Relaxed structures from a DFT study of the CsCl-type NiAl(110) / 7 atomic planes of Ta-terminated rock-salt TaN(111) / CsCl-type NiAl(110) junction

They can include metastable forms and reference structures, such as a clean host or a free molecule. Learned potentials proposed many of the starting structures, and made any amorphous part.

The stack (79 Al, 33 N, 79 Ni and 44 Ta atoms), relaxed in r2SCAN under constraints:
235
Lattice="8.1417 0 0 0.1958 11.368 0 0 0 42" pbc="T T F"
Ni 2.035 0 6.5
Ni 6.106 0 6.5
Al 0.024 1.421 6.5
Al 4.095 1.421 6.5
Ni 2.084 2.842 6.5
Ni 6.155 2.842 6.5
Al 0.073 4.263 6.5
Al 4.144 4.263 6.5
Ni 2.133 5.684 6.5
Ni 6.204 5.684 6.5
Al 0.122 7.105 6.5
Al 4.193 7.105 6.5
Ni 2.182 8.526 6.5
Ni 6.253 8.526 6.5
Al 0.171 9.947 6.5
Al 4.242 9.947 6.5
Ni 0 0 8.53
Ni 4.071 0 8.53
Al 2.06 1.421 8.53
Al 6.131 1.421 8.53
Ni 0.049 2.842 8.53
Ni 4.12 2.842 8.53
Al 2.109 4.263 8.53
Al 6.18 4.263 8.53
Ni 0.098 5.684 8.53
Ni 4.169 5.684 8.53
Al 2.158 7.105 8.53
Al 6.229 7.105 8.53
Ni 0.147 8.526 8.53
Ni 4.218 8.526 8.53
Al 2.207 9.947 8.53
Al 6.278 9.947 8.53
Al 4.091 1.407 10.549
Ni 6.163 2.809 10.521
Al 8.208 4.248 10.497
Al 4.139 4.281 10.49
Ni 6.199 5.72 10.525
Al 0.03 1.397 10.556
Ni 2.087 2.831 10.569
Ni 2.119 5.694 10.569
Al 0.125 7.124 10.554
Al 4.188 7.128 10.564
Ni 2.174 8.546 10.578
Ni 6.258 8.553 10.577
Al 0.175 9.948 10.601
Al 4.238 9.957 10.609
Ni 6.292 11.346 10.563
Ni 2.236 11.356 10.592
Ni 4.086 2.904 12.443
Ni 0.049 2.865 12.511
Al 6.111 4.257 12.469
Ni 8.227 5.604 12.47
Ni 4.147 5.658 12.509
Ni 8.133 0.02 12.637
Al 2.048 1.469 12.644
Al 6.132 1.452 12.585
Al 2.105 4.263 12.608
Al 2.182 7.074 12.613
Al 6.252 7.069 12.603
Ni 4.252 8.513 12.637
Ni 4.086 0.103 12.672
Ni 0.153 8.484 12.652
Al 2.223 9.961 12.679
Al 6.285 9.959 12.662
Al 7.694 4.155 14.504
Al 0.193 6.782 14.517
Al 8.051 1.422 14.612
Al 4.221 1.925 14.551
Ni 4.897 4.478 14.634
Al 4.356 7.022 14.56
Al 4.139 9.998 14.612
Ni 5.972 0.065 14.716
Ni 1.932 3.011 14.738
Ni 2.39 5.51 14.715
Ni 2.15 8.256 14.749
Ni 6.402 8.496 14.702
Al 0.328 9.923 14.655
Ni 2.174 0.346 14.802
Ta 6.012 5.874 16.546
Ta 6.402 2.732 16.566
Ta 3.597 3.758 16.691
Ta 4.279 0.576 16.847
Ta 0.727 4.921 16.8
Ta 8.173 8.01 16.832
Ta 2.302 9.966 16.802
Ta 1.34 1.748 16.935
Ta 2.916 6.916 16.883
Ta 5.187 8.893 16.885
Ta 7.413 11.033 16.933
N 8.152 3.128 17.782
N 5.358 4.257 17.91
N 2.581 5.05 18.036
N 4.802 7.032 17.988
N 6.044 1.119 18.059
N 3.158 2.044 18.099
N 7.575 6.232 18.109
N 6.987 9.228 18.093
N 1.029 11.32 18.087
N 1.71 8.358 18.168
N 3.867 10.402 18.218
Ta 1.296 6.478 19.139
Ta 1.761 3.395 19.234
Ta 7.094 4.314 19.233
Ta 5.755 10.662 19.218
Ta 7.839 1.525 19.311
Ta 4.956 2.529 19.273
Ta 3.607 8.548 19.253
Ta 4.195 5.505 19.416
Ta 6.29 7.629 19.423
Ta 2.393 0.385 19.491
Ta 0.463 9.713 19.505
N 4.349 0.705 20.529
N 3.542 3.628 20.468
N 6.101 5.788 20.515
N 8.245 7.799 20.485
N 0.688 4.848 20.61
N 2.856 7.063 20.603
N 2.397 9.864 20.552
N 7.339 11.235 20.643
N 6.617 2.731 20.722
N 5.151 9.185 20.697
N 1.323 1.893 20.756
Ta 5.281 4.206 21.744
Ta 2.642 5.207 21.659
Ta 4.776 7.248 21.705
Ta 0.884 0.014 21.788
Ta 7.068 9.323 21.792
Ta 3.181 2.024 21.893
Ta 7.606 6.349 21.93
Ta 5.934 1.127 22.044
Ta 1.635 8.41 21.955
Ta 3.911 10.462 22.022
Ta 0.132 3.167 22.061
N 1.974 3.596 23.027
N 1.333 6.543 22.962
N 3.527 8.593 23.021
N 7.027 4.602 23.081
N 4.194 5.602 23.099
N 6.388 7.688 23.14
N 5.806 10.626 23.129
N 7.777 1.301 23.154
N 4.783 2.656 23.199
N 0.415 9.884 23.248
N 2.364 0.551 23.256
Ta 4.283 0.779 24.244
Ta 0.683 5.003 24.339
Ta 2.965 6.962 24.35
Ta 8.211 7.986 24.314
Ta 2.307 10.078 24.294
Ta 1.262 2.011 24.395
Ta 6.553 2.898 24.35
Ta 3.534 3.91 24.424
Ta 5.911 5.896 24.383
Ta 5.162 8.943 24.421
Ta 7.382 11.125 24.656
Ni 3.343 2.259 26.447
Ni 7.385 5.345 26.544
Ni 3.328 5.53 26.483
Ni 3.299 8.391 26.518
Ni 3.507 10.97 26.479
Al 5.329 3.983 26.616
Al 1.253 6.801 26.629
Ni 7.263 8.235 26.605
Al 5.487 1.148 26.667
Ni 7.575 2.462 26.651
Al 1.444 3.853 26.662
Al 5.251 6.953 26.732
Al 1.187 9.574 26.706
Al 1.261 0.882 26.774
Al 5.499 9.783 26.894
Ni 7.522 11.063 27.13
Al 3.338 3.954 28.623
Al 3.292 1.085 28.653
Ni 1.297 2.526 28.707
Ni 5.326 2.565 28.675
Al 7.405 3.955 28.657
Ni 1.303 5.367 28.656
Ni 5.387 5.362 28.679
Al 3.345 6.799 28.665
Al 7.428 6.777 28.669
Ni 1.369 8.19 28.718
Al 3.402 9.645 28.695
Al 7.364 1.21 28.849
Ni 5.424 8.197 28.791
Ni 1.372 11.009 28.826
Ni 5.504 11.122 28.834
Al 7.474 9.541 28.859
Ni 3.277 2.552 30.711
Al 1.294 3.966 30.73
Al 5.348 3.956 30.731
Ni 3.344 5.364 30.744
Ni 7.417 5.362 30.732
Al 1.34 6.777 30.733
Ni 3.413 8.193 30.737
Ni 3.436 11.067 30.715
Al 1.246 1.123 30.774
Al 5.296 1.154 30.78
Ni 7.381 2.588 30.802
Al 5.399 6.764 30.756
Ni 7.457 8.156 30.798
Al 1.39 9.605 30.785
Al 5.443 9.636 30.788
Ni 7.507 11.069 30.802
Al 3.269 1.111 32.784
Al 7.34 1.111 32.784
Ni 1.258 2.532 32.784
Ni 5.329 2.532 32.784
Al 3.318 3.953 32.784
Al 7.389 3.953 32.784
Ni 1.307 5.374 32.784
Ni 5.378 5.374 32.784
Al 3.367 6.795 32.784
Al 7.438 6.795 32.784
Ni 1.356 8.216 32.784
Ni 5.427 8.216 32.784
Al 3.416 9.637 32.784
Al 7.487 9.637 32.784
Ni 1.405 11.058 32.784
Ni 5.476 11.058 32.784
Al 1.233 1.111 34.814
Al 5.304 1.111 34.814
Ni 3.293 2.532 34.814
Ni 7.364 2.532 34.814
Al 1.282 3.953 34.814
Al 5.353 3.953 34.814
Ni 3.342 5.374 34.814
Ni 7.413 5.374 34.814
Al 1.331 6.795 34.814
Al 5.402 6.795 34.814
Ni 3.391 8.216 34.814
Ni 7.462 8.216 34.814
Al 1.38 9.637 34.814
Al 5.451 9.637 34.814
Ni 3.44 11.058 34.814
Ni 7.511 11.058 34.814

The stack (78 Al, 33 N, 78 Ni and 44 Ta atoms), relaxed in r2SCAN under constraints:
233
Lattice="8.1417 0 0 0.1958 11.368 0 0 0 42" pbc="T T F"
Ni 2.035 0 6.5
Ni 6.106 0 6.5
Al 0.024 1.421 6.5
Al 4.095 1.421 6.5
Ni 2.084 2.842 6.5
Ni 6.155 2.842 6.5
Al 0.073 4.263 6.5
Al 4.144 4.263 6.5
Ni 2.133 5.684 6.5
Ni 6.204 5.684 6.5
Al 0.122 7.105 6.5
Al 4.193 7.105 6.5
Ni 2.182 8.526 6.5
Ni 6.253 8.526 6.5
Al 0.171 9.947 6.5
Al 4.242 9.947 6.5
Ni 0 0 8.53
Ni 4.071 0 8.53
Al 2.06 1.421 8.53
Al 6.131 1.421 8.53
Ni 0.049 2.842 8.53
Ni 4.12 2.842 8.53
Al 2.109 4.263 8.53
Al 6.18 4.263 8.53
Ni 0.098 5.684 8.53
Ni 4.169 5.684 8.53
Al 2.158 7.105 8.53
Al 6.229 7.105 8.53
Ni 0.147 8.526 8.53
Ni 4.218 8.526 8.53
Al 2.207 9.947 8.53
Al 6.278 9.947 8.53
Ni 6.169 2.805 10.521
Al 0.073 4.243 10.497
Al 4.146 4.277 10.491
Ni 6.206 5.716 10.524
Al 0.036 1.392 10.554
Al 4.098 1.401 10.551
Ni 2.096 2.826 10.569
Ni 2.126 5.691 10.569
Al 0.132 7.119 10.553
Al 4.195 7.123 10.566
Ni 2.182 8.541 10.58
Ni 6.265 8.547 10.576
Al 0.182 9.942 10.599
Al 4.245 9.95 10.612
Ni 2.243 11.35 10.593
Ni 6.298 11.34 10.563
Ni 4.097 2.898 12.445
Ni 0.064 2.854 12.507
Al 6.125 4.25 12.47
Ni 0.099 5.598 12.47
Ni 4.161 5.651 12.511
Ni 0.002 0.006 12.63
Al 6.144 1.445 12.582
Al 2.063 1.456 12.644
Al 2.116 4.256 12.607
Al 2.195 7.064 12.616
Al 6.262 7.061 12.604
Ni 0.166 8.475 12.649
Ni 4.264 8.5 12.644
Ni 4.101 0.091 12.676
Al 6.296 9.946 12.663
Al 2.238 9.951 12.684
Al 7.723 4.143 14.498
Al 0.199 6.772 14.515
Al 8.07 1.406 14.603
Al 4.241 1.912 14.552
Ni 4.908 4.459 14.633
Al 4.365 7 14.568
Al 0.341 9.903 14.65
Al 4.16 9.977 14.62
Ni 5.992 0.054 14.706
Ni 1.957 2.994 14.731
Ni 2.389 5.491 14.72
Ni 6.413 8.48 14.71
Ni 2.201 0.334 14.81
Ni 2.165 8.232 14.762
Ta 6.03 5.837 16.549
Ta 6.412 2.719 16.551
Ta 3.602 3.746 16.693
Ta 4.302 0.562 16.847
Ta 0.731 4.892 16.806
Ta 8.185 7.984 16.835
Ta 2.315 9.944 16.794
Ta 1.348 1.741 16.927
Ta 2.933 6.879 16.902
Ta 5.215 8.867 16.907
Ta 7.436 11.027 16.916
N 8.155 3.096 17.788
N 5.379 4.226 17.931
N 6.085 1.112 18.04
N 4.828 7.009 17.982
N 3.178 2.031 18.087
N 2.592 5.027 18.054
N 7.585 6.208 18.115
N 7.005 9.215 18.1
N 1.049 11.293 18.071
N 1.713 8.338 18.173
N 3.863 10.39 18.211
Ta 1.306 6.46 19.142
Ta 1.775 3.359 19.24
Ta 7.131 4.303 19.246
Ta 3.61 8.529 19.223
Ta 5.756 10.663 19.174
Ta 7.874 1.496 19.318
Ta 4.98 2.48 19.28
Ta 4.215 5.519 19.429
Ta 6.321 7.583 19.431
Ta 2.401 0.378 19.467
Ta 0.485 9.696 19.498
N 3.579 3.661 20.392
N 4.345 0.689 20.521
N 8.256 7.761 20.516
N 0.728 4.831 20.632
N 6.109 5.716 20.583
N 2.874 7.03 20.6
N 2.404 9.854 20.556
N 7.334 11.227 20.622
N 6.68 2.722 20.719
N 5.165 9.161 20.656
N 1.399 1.894 20.782
Ta 0.9 0.01 21.728
Ta 2.683 5.158 21.705
Ta 4.8 7.221 21.668
Ta 7.099 9.322 21.733
Ta 5.301 4.079 21.799
Ta 3.29 2.145 21.9
Ta 1.668 8.384 21.95
Ta 5.937 1.145 21.991
Ta 7.691 6.261 21.993
Ta 3.935 10.457 22.009
Ta 0.193 3.187 22.089
N 1.431 6.54 22.975
N 3.555 8.579 22.996
N 2.468 0.544 23.146
N 1.974 3.526 23.121
N 7.017 4.505 23.139
N 4.239 5.618 23.104
N 6.42 7.676 23.073
N 5.81 10.659 23.067
N 7.816 1.355 23.188
N 0.434 9.923 23.18
N 5.034 2.537 23.36
Ta 3.677 3.844 24.292
Ta 0.738 5 24.299
Ta 5.967 5.917 24.317
Ta 8.205 8.072 24.271
Ta 5.225 8.953 24.32
Ta 2.324 10.062 24.261
Ta 4.346 0.705 24.365
Ta 2.973 6.991 24.378
Ta 1.459 1.815 24.502
Ta 6.783 2.877 24.599
Ta 7.393 11.139 24.593
Ni 2.907 5.258 26.363
Ni 6.98 8.471 26.449
Ni 3.071 8.703 26.401
Ni 2.66 0.094 26.451
Ni 0.115 1.146 26.545
Ni 3.16 2.58 26.477
Ni 7.212 5.529 26.49
Al 1.105 6.946 26.549
Al 0.868 3.692 26.623
Al 5.154 4.169 26.596
Al 4.916 7.062 26.553
Al 0.881 9.962 26.593
Al 5.043 10.168 26.647
Al 5.527 1.424 26.676
Al 3.012 4.125 28.538
Ni 0.971 5.492 28.506
Al 3.024 6.999 28.505
Al 7.111 7.009 28.518
Ni 0.996 8.45 28.519
Ni 5.096 8.484 28.538
Al 2.953 1.316 28.579
Al 7.076 4.13 28.6
Ni 5.079 5.579 28.568
Al 3.06 9.881 28.553
Al 7.139 9.886 28.569
Al 7.081 1.327 28.724
Ni 0.975 2.677 28.723
Ni 5.008 2.719 28.667
Ni 1.097 11.298 28.657
Ni 5.16 11.337 28.702
Ni 2.972 2.75 30.61
Al 0.968 4.174 30.626
Al 5.029 4.184 30.626
Ni 3.016 5.596 30.587
Ni 7.103 5.607 30.616
Al 1.016 6.999 30.565
Al 5.078 7.008 30.584
Ni 3.079 8.409 30.6
Ni 7.138 8.402 30.604
Al 1.065 9.824 30.607
Al 5.128 9.829 30.628
Ni 3.132 11.252 30.61
Al 0.92 1.301 30.685
Al 4.992 1.331 30.68
Ni 7.035 2.774 30.66
Ni 7.197 11.226 30.657
Al 2.955 1.315 32.648
Al 7.026 1.315 32.648
Ni 0.944 2.736 32.648
Ni 5.015 2.736 32.648
Al 3.004 4.157 32.648
Al 7.074 4.157 32.648
Ni 0.993 5.578 32.648
Ni 5.064 5.578 32.648
Al 3.053 6.999 32.648
Al 7.123 6.999 32.648
Ni 1.042 8.42 32.648
Ni 5.112 8.42 32.648
Al 3.102 9.841 32.648
Al 7.172 9.841 32.648
Ni 1.091 11.262 32.648
Ni 5.161 11.262 32.648
Al 0.919 1.315 34.679
Al 4.99 1.315 34.679
Ni 2.979 2.736 34.679
Ni 7.05 2.736 34.679
Al 0.968 4.157 34.679
Al 5.039 4.157 34.679
Ni 3.028 5.578 34.679
Ni 7.099 5.578 34.679
Al 1.017 6.999 34.679
Al 5.088 6.999 34.679
Ni 3.077 8.42 34.679
Ni 7.148 8.42 34.679
Al 1.066 9.841 34.679
Al 5.137 9.841 34.679
Ni 3.126 11.262 34.679
Ni 7.197 11.262 34.679

One of the parted halves (40 Al, 33 N, 40 Ni and 44 Ta atoms), relaxed in r2SCAN with the first 32 atoms held:
157
Lattice="8.1417 0 0 0.1958 11.368 0 0 0 42" pbc="T T F"
Ni 2.035 0 6.5
Ni 6.106 0 6.5
Al 0.024 1.421 6.5
Al 4.095 1.421 6.5
Ni 2.084 2.842 6.5
Ni 6.155 2.842 6.5
Al 0.073 4.263 6.5
Al 4.144 4.263 6.5
Ni 2.133 5.684 6.5
Ni 6.204 5.684 6.5
Al 0.122 7.105 6.5
Al 4.193 7.105 6.5
Ni 2.182 8.526 6.5
Ni 6.253 8.526 6.5
Al 0.171 9.947 6.5
Al 4.242 9.947 6.5
Ni 0 0 8.53
Ni 4.071 0 8.53
Al 2.06 1.421 8.53
Al 6.131 1.421 8.53
Ni 0.049 2.842 8.53
Ni 4.12 2.842 8.53
Al 2.109 4.263 8.53
Al 6.18 4.263 8.53
Ni 0.098 5.684 8.53
Ni 4.169 5.684 8.53
Al 2.158 7.105 8.53
Al 6.229 7.105 8.53
Ni 0.147 8.526 8.53
Ni 4.218 8.526 8.53
Al 2.207 9.947 8.53
Al 6.278 9.947 8.53
Al 4.106 1.376 10.537
Al 8.158 1.403 10.54
Ni 2.091 2.825 10.509
Al 4.157 4.261 10.523
Al 8.208 4.295 10.523
Ni 2.138 5.742 10.512
Ni 2.216 11.31 10.522
Ni 6.169 2.829 10.595
Ni 6.181 5.71 10.58
Al 4.197 7.134 10.567
Al 8.257 7.127 10.573
Ni 2.187 8.541 10.585
Ni 6.246 8.535 10.566
Al 4.248 9.943 10.594
Al 8.303 9.931 10.575
Ni 6.315 11.344 10.599
Al 2.129 4.333 12.443
Al 2.046 1.319 12.477
Ni 4.106 2.779 12.478
Ni 0.092 2.888 12.481
Ni 4.179 5.681 12.531
Al 6.205 4.258 12.612
Ni 0.098 5.722 12.577
Al 2.178 7.119 12.632
Al 6.25 7.1 12.648
Ni 0.156 8.539 12.64
Ni 8.317 11.347 12.597
Al 6.12 1.442 12.657
Ni 4.223 8.539 12.666
Al 2.204 9.934 12.679
Al 6.262 9.947 12.694
Ni 4.271 11.342 12.658
Ni 2.083 2.832 14.209
Al 4.128 4.102 14.441
Al 8.167 1.619 14.489
Al 0.254 4.323 14.572
Ni 2.314 5.597 14.623
Al 4.297 6.942 14.597
Ni 1.873 0.045 14.715
Al 3.948 1.398 14.659
Al 0.221 7.116 14.659
Al 4.298 9.945 14.731
Al 8.155 10.044 14.653
Ni 6.166 2.968 14.83
Ni 6.304 5.553 14.787
Ni 6.227 8.353 14.805
Ni 2.258 8.509 14.786
Ni 6.105 0.334 14.901
Ta 2.353 2.902 16.671
Ta 0.132 0.586 16.919
Ta 4.556 5.034 16.877
Ta 1.513 6.003 16.931
Ta 6.199 10.038 16.892
Ta 7.381 3.931 17.032
Ta 6.797 7.011 16.961
Ta 3.862 8.112 16.966
Ta 0.912 8.986 16.971
Ta 3.195 11.129 17.04
Ta 5.219 1.838 17.066
N 7.133 2.065 17.99
N 1.136 4.132 18.02
N 1.682 1.384 18.141
N 3.299 6.294 18.119
N 3.886 3.37 18.188
N 5.62 8.358 18.183
N 2.646 9.377 18.223
N 5.013 11.361 18.164
N 6.161 5.426 18.289
N 7.756 10.439 18.309
N 0.322 7.455 18.355
Ta 3.513 1.498 19.262
Ta 5.771 3.561 19.297
Ta 8.061 5.611 19.345
Ta 1.475 10.868 19.269
Ta 6.378 0.67 19.478
Ta 0.412 2.641 19.485
Ta 2.609 4.698 19.489
Ta 2.218 7.655 19.455
Ta 4.442 9.711 19.454
Ta 4.893 6.784 19.556
Ta 7.118 8.819 19.666
N 0.08 0.736 20.603
N 2.316 2.804 20.595
N 4.566 4.872 20.564
N 6.857 6.914 20.632
N 0.897 9.163 20.685
N 3.11 11.235 20.712
N 5.069 1.979 20.77
N 7.298 4.15 20.784
N 1.418 6.224 20.844
N 5.959 10.404 20.824
N 3.641 8.339 20.918
Ta 7.015 2.253 21.793
Ta 1.107 4.331 21.873
Ta 3.343 6.421 21.924
Ta 5.556 8.481 21.939
Ta 1.592 1.276 22.037
Ta 3.843 3.46 22.049
Ta 7.775 10.517 22.02
Ta 6.089 5.488 22.093
Ta 4.505 0.278 22.178
Ta 0.197 7.562 22.151
Ta 2.435 9.662 22.191
N 5.744 3.581 23.095
N 8.008 5.651 23.135
N 2.13 7.703 23.146
N 6.365 0.628 23.197
N 0.399 2.743 23.231
N 4.373 9.76 23.21
N 3.33 1.762 23.254
N 2.6 4.906 23.305
N 4.826 7.018 23.364
N 7.038 9.045 23.404
N 1.151 11.111 23.422
Ta 4.402 5.126 24.348
Ta 2.812 0.012 24.39
Ta 5.092 2.084 24.43
Ta 2.121 3.092 24.414
Ta 6.642 7.195 24.364
Ta 0.707 9.359 24.434
Ta 7.288 4.143 24.451
Ta 1.38 6.236 24.508
Ta 7.934 1.156 24.553
Ta 3.588 8.327 24.562
Ta 5.882 10.44 24.562

One of the parted halves (40 Al and 40 Ni atoms), relaxed in r2SCAN with the first 32 atoms held:
80
Lattice="8.1417 0 0 0.1958 11.368 0 0 0 42" pbc="T T F"
Al 3.85 1.157 32.921
Al 7.921 1.157 32.921
Ni 1.839 2.578 32.921
Ni 5.91 2.578 32.921
Al 3.899 3.999 32.921
Al 7.97 3.999 32.921
Ni 1.888 5.42 32.921
Ni 5.959 5.42 32.921
Al 3.948 6.841 32.921
Al 8.019 6.841 32.921
Ni 1.937 8.262 32.921
Ni 6.008 8.262 32.921
Al 3.997 9.683 32.921
Al 8.067 9.683 32.921
Ni 1.986 11.104 32.921
Ni 6.057 11.104 32.921
Al 1.814 1.157 34.951
Al 5.885 1.157 34.951
Ni 3.874 2.578 34.951
Ni 7.945 2.578 34.951
Al 1.863 3.999 34.951
Al 5.934 3.999 34.951
Ni 3.923 5.42 34.951
Ni 7.994 5.42 34.951
Al 1.912 6.841 34.951
Al 5.983 6.841 34.951
Ni 3.972 8.262 34.951
Ni 8.043 8.262 34.951
Al 1.961 9.683 34.951
Al 6.032 9.683 34.951
Ni 4.021 11.104 34.951
Ni 8.092 11.104 34.951
Al 1.814 1.157 26.765
Al 5.885 1.157 26.765
Al 1.863 3.999 26.764
Al 5.934 4 26.764
Al 1.912 6.841 26.765
Al 5.983 6.842 26.764
Al 1.961 9.684 26.765
Al 6.032 9.683 26.764
Ni 3.874 2.578 26.94
Ni 7.945 2.578 26.939
Ni 3.923 5.421 26.939
Ni 7.994 5.421 26.939
Ni 3.972 8.263 26.939
Ni 8.043 8.262 26.94
Ni 4.021 11.105 26.94
Ni 8.092 11.105 26.939
Al 3.849 1.157 28.86
Al 7.92 1.158 28.86
Ni 1.838 2.578 28.887
Ni 5.909 2.579 28.887
Al 3.898 4 28.86
Al 7.969 3.999 28.86
Ni 1.887 5.42 28.887
Ni 5.958 5.421 28.887
Al 3.947 6.842 28.86
Al 8.018 6.841 28.86
Ni 1.936 8.263 28.887
Ni 6.007 8.262 28.887
Al 3.996 9.683 28.86
Al 8.067 9.684 28.86
Ni 1.985 11.105 28.887
Ni 6.056 11.104 28.887
Al 1.814 1.157 30.899
Al 5.885 1.157 30.899
Ni 3.874 2.578 30.89
Ni 7.945 2.579 30.89
Al 1.863 3.999 30.899
Al 5.934 3.999 30.899
Ni 3.923 5.42 30.89
Ni 7.994 5.42 30.89
Al 1.912 6.841 30.899
Al 5.983 6.841 30.899
Ni 3.972 8.263 30.89
Ni 8.043 8.262 30.89
Al 1.961 9.683 30.899
Al 6.032 9.683 30.899
Ni 4.021 11.104 30.891
Ni 8.092 11.104 30.89
